Relaxed structures: I-42d CaGeN2(001) on Pm-3m TlCl(100)

1 cell of CaGeN2(001) on 2 of TlCl(100), with [010] along [011]; the film is strained by −1.2% and −1.2% in the plane and +2.3% along its normal. The learned potential PET-MAD placed the film on the substrate, for up to three pairs of terminations. DFT then relaxed up to 6 Å on each side of the interface, with the rest of the substrate held and the rest of the film rigid, and the same atoms of each slab alone.

The interface (11 Ca, 10 Cl, 11 Ge, 22 N and 10 Tl atoms), relaxed in r2SCAN+rVV10:
64
Lattice="3.7962 3.7962 0 -3.7962 3.7962 0 0 0 53.76" pbc="T T F"
Tl -3.793 3.794 7.414
Cl -1.891 1.905 8.908
Cl -1.9 5.69 8.906
Tl 0 3.799 10.594
Tl 3.794 3.797 11.13
Cl -1.898 1.898 12.805
Cl 1.898 1.898 12.805
Tl 0 0 14.703
Tl 0 3.796 14.703
Cl -1.898 1.898 16.601
Cl 1.898 1.898 16.601
Tl 0 0 18.499
Tl 0 3.796 18.499
Cl -1.875 5.669 20.353
Cl 1.875 5.695 20.486
Tl 0.051 3.765 22.163
Tl 0.001 0.005 22.502
Cl -1.812 5.624 24.03
Cl 1.701 5.617 24.523
Tl -0.654 3.723 25.756
N -2.452 4.282 27.152
Ca 0.584 6.065 27.427
Ge 0.739 2.045 27.683
N -0.917 2.103 28.505
N 2.218 2.736 28.535
Ca -1.382 4.223 29.45
Ge 2.495 4.323 29.427
N 0.851 4.661 30.233
N 0.218 0.262 30.46
Ca 0.589 2.44 31.235
Ge 0.56 6.206 31.231
N -1.614 2.692 32.114
N -1.019 5.886 32.149
Ge -1.309 4.286 33.031
Ca 2.486 4.287 33.032
N 0.289 3.988 33.936
N -2.907 4.584 33.937
Ge 0.589 2.388 34.839
Ca 0.589 6.185 34.839
N -1.012 2.089 35.741
N 2.19 2.687 35.742
Ca -1.31 4.287 36.646
Ge 2.487 4.286 36.645
N -3.507 3.988 37.55
N 0.889 4.584 37.551
Ca 0.589 2.388 38.453
Ge 0.589 6.184 38.453
N -1.606 2.687 39.357
N -1.012 5.885 39.355
Ge -1.309 4.286 40.26
Ca 2.486 4.287 40.26
N -2.92 4.592 41.125
N 0.278 3.988 41.194
Ge 0.578 2.364 42.066
Ca 0.58 6.205 42.054
N -1.042 2.033 42.916
N 2.147 2.652 43.021
Ca -1.188 4.264 43.919
Ge 2.488 4.258 43.874
N -3.525 3.952 44.769
N 0.95 4.621 44.871
Ge 1.086 6.309 45.589
Ca 0.666 2.337 45.93
N -1.303 3.229 46.307

The strained slab of I-42d CaGeN2(001) alone (11 Ca, 11 Ge and 22 N atoms), relaxed in r2SCAN+rVV10:
44
Lattice="3.7962 3.7962 0 -3.7962 3.7962 0 0 0 33.6" pbc="T T F"
N -2.378 4.269 7.171
Ca 0.539 6.097 7.534
Ge 0.713 1.898 7.869
N -0.976 2.04 8.594
N 2.161 2.704 8.684
Ca -1.341 4.168 9.539
Ge 2.459 4.287 9.577
N 0.847 4.625 10.427
N -3.565 4.025 10.544
Ca 0.604 2.399 11.396
Ge 0.561 6.197 11.381
N -1.609 2.693 12.253
N -1.011 5.895 12.318
Ge -1.311 4.283 13.184
Ca 2.484 4.284 13.184
N 0.287 3.985 14.088
N -2.909 4.581 14.089
Ge 0.587 2.385 14.992
Ca 0.587 6.181 14.991
N -1.014 2.086 15.894
N 2.188 2.684 15.895
Ca -1.312 4.283 16.799
Ge 2.485 4.283 16.798
N -3.509 3.985 17.703
N 0.887 4.581 17.703
Ca 0.587 2.385 18.606
Ge 0.587 6.181 18.606
N -1.608 2.684 19.509
N -1.014 5.882 19.508
Ge -1.311 4.283 20.412
Ca 2.484 4.284 20.413
N 0.276 3.985 21.347
N -2.921 4.588 21.277
Ge 0.576 2.361 22.218
Ca 0.578 6.202 22.207
N -1.044 2.03 23.069
N 2.145 2.648 23.174
Ge 2.486 4.255 24.027
Ca -1.19 4.261 24.071
N -3.527 3.948 24.922
N 0.948 4.617 25.024
Ge 1.084 6.305 25.742
Ca 0.664 2.334 26.083
N -1.305 3.226 26.46
